Relaxed structures: P4/nmm AcOCl(001) on C2/m Ga2O3(100)

2 cells of AcOCl(001) on 2 of Ga2O3(100), with [1-10] along [001]; the film is strained by +1.4% and −3.1% in the plane and +1.7% along its normal. The learned potential PET-MAD placed the film on the substrate, for up to three pairs of terminations. DFT then relaxed up to 6 Å on each side of the interface, with the rest of the substrate held and the rest of the film rigid, and the same atoms of each slab alone.

The interface (12 Ac, 12 Cl, 32 Ga and 60 O atoms), relaxed in r2SCAN+rVV10:
116
Lattice="0 5.807 0 -6.0793 0 0 0 0 57.6" pbc="T T F"
O -4.562 1.219 6.975
O -1.522 1.219 6.975
O -4.56 4.522 6.993
O -1.52 4.522 6.993
Ga -3.042 5.777 7.252
Ga -0.002 5.777 7.252
Ga -4.56 2.866 7.852
Ga -1.52 2.866 7.852
O -3.04 2.854 8.914
O 0 2.854 8.914
O -3.04 5.8 9.143
O 0 5.8 9.143
Ga -4.559 5.769 10.157
Ga -1.52 5.769 10.157
Ga -3.042 2.958 10.863
Ga -0.002 2.958 10.863
O -4.561 4.153 10.998
O -1.522 4.153 10.998
O -4.561 1.573 11.067
O -1.521 1.573 11.067
O -3.04 2.749 12.886
O 0 2.749 12.886
O -3.04 0.141 12.975
O 0 0.141 12.975
Ga -4.559 1.353 13.055
Ga -1.52 1.353 13.055
Ga -3.04 4.341 13.862
Ga 0 4.341 13.862
O -4.559 4.299 14.901
O -1.52 4.299 14.901
O -4.559 1.485 14.985
O -1.52 1.485 14.985
Ga -3.04 1.442 16.023
Ga 0 1.442 16.023
Ga -4.559 4.431 16.831
Ga -1.52 4.431 16.831
O -3.04 5.643 16.911
O 0 5.643 16.911
O -3.04 3.035 16.999
O 0 3.035 16.999
O -4.559 4.206 18.828
O -1.52 4.206 18.828
O -4.559 1.599 18.916
O -1.52 1.599 18.916
Ga -3.04 2.811 18.996
Ga 0 2.811 18.996
Ga -4.559 5.799 19.803
Ga -1.52 5.799 19.803
O -3.04 5.756 20.842
O 0 5.756 20.842
O -3.04 2.943 20.926
O 0 2.943 20.926
Ga -4.559 2.9 21.965
Ga -1.52 2.9 21.965
Ga -3.04 0.081 22.773
Ga 0 0.081 22.773
O -4.559 1.293 22.853
O -1.52 1.293 22.853
O -4.559 4.492 22.941
O -1.52 4.492 22.941
O -6.075 3.081 24.833
O -3.044 3.081 24.833
O -6.075 5.665 24.761
O -3.044 5.665 24.761
Ga -1.52 4.276 24.947
Ga -4.559 4.282 24.953
Ga -6.063 1.468 25.679
Ga -3.056 1.468 25.679
O -4.559 1.437 26.725
O -1.52 1.435 26.67
O -4.559 4.38 26.905
O -1.52 4.382 26.889
Ga -3.033 4.369 27.951
Ga -0.007 4.369 27.951
Ga -1.52 1.458 28.537
Ga -4.559 1.457 28.647
O -3.026 0.202 28.838
O -0.013 0.202 28.838
O -3.027 2.719 28.817
O -0.012 2.719 28.817
Cl -4.56 1.47 31.387
Cl -1.521 4.366 31.439
Ac -1.521 1.466 32.763
Ac -4.561 4.37 32.752
O -6.074 0.019 34.044
O -3.047 0.019 34.044
O -6.074 2.914 34.045
O -3.047 2.914 34.045
Ac -4.561 1.466 35.337
Ac -1.521 4.37 35.316
Cl -1.521 1.466 36.68
Cl -4.561 4.37 36.68
Cl -4.561 1.464 38.579
Cl -1.522 4.368 38.579
Ac -1.526 1.464 39.947
Ac -4.566 4.367 39.947
O -3.045 0.012 41.235
O -0.005 0.014 41.237
O -3.045 2.918 41.237
O -0.005 2.915 41.235
Ac -4.563 1.465 42.524
Ac -1.524 4.369 42.524
Cl -1.521 1.466 43.892
Cl -4.561 4.37 43.892
Cl -4.561 1.464 45.79
Cl -1.522 4.368 45.79
Ac -1.533 1.464 47.105
Ac -4.573 4.368 47.105
O -3.047 0.015 48.383
O -0.003 0.014 48.386
O -3.043 2.917 48.386
O -0.007 2.918 48.383
Ac -4.567 1.466 49.652
Ac -1.528 4.369 49.652
Cl -1.53 1.47 51.031
Cl -4.57 4.373 51.031

The strained slab of P4/nmm AcOCl(001) alone (12 Ac, 12 Cl and 12 O atoms), relaxed in r2SCAN+rVV10:
36
Lattice="0 5.807 0 -6.0793 0 0 0 0 33.6" pbc="T T F"
Cl -4.574 1.467 6.917
Cl -1.534 4.37 6.917
Ac -1.533 1.467 8.328
Ac -4.573 4.37 8.328
O -3.053 0.014 9.61
O -0.013 0.015 9.61
O -3.053 2.919 9.61
O -0.013 2.918 9.61
Ac -4.573 1.466 10.896
Ac -1.533 4.37 10.896
Cl -1.531 1.466 12.245
Cl -4.571 4.37 12.245
Cl -4.572 1.464 14.143
Cl -1.532 4.367 14.143
Ac -1.536 1.464 15.512
Ac -4.576 4.367 15.512
O -3.055 0.011 16.8
O -0.015 0.014 16.802
O -3.055 2.917 16.802
O -0.015 2.915 16.8
Ac -4.573 1.465 18.089
Ac -1.534 4.368 18.089
Cl -1.531 1.466 19.457
Cl -4.571 4.37 19.457
Cl -4.572 1.464 21.355
Cl -1.532 4.367 21.355
Ac -1.544 1.464 22.67
Ac -4.583 4.368 22.67
O -3.057 0.014 23.948
O -0.017 2.918 23.948
O -0.013 0.013 23.951
O -3.053 2.917 23.951
Ac -4.577 1.466 25.217
Ac -1.538 4.369 25.217
Cl -1.54 1.469 26.596
Cl -4.58 4.373 26.596
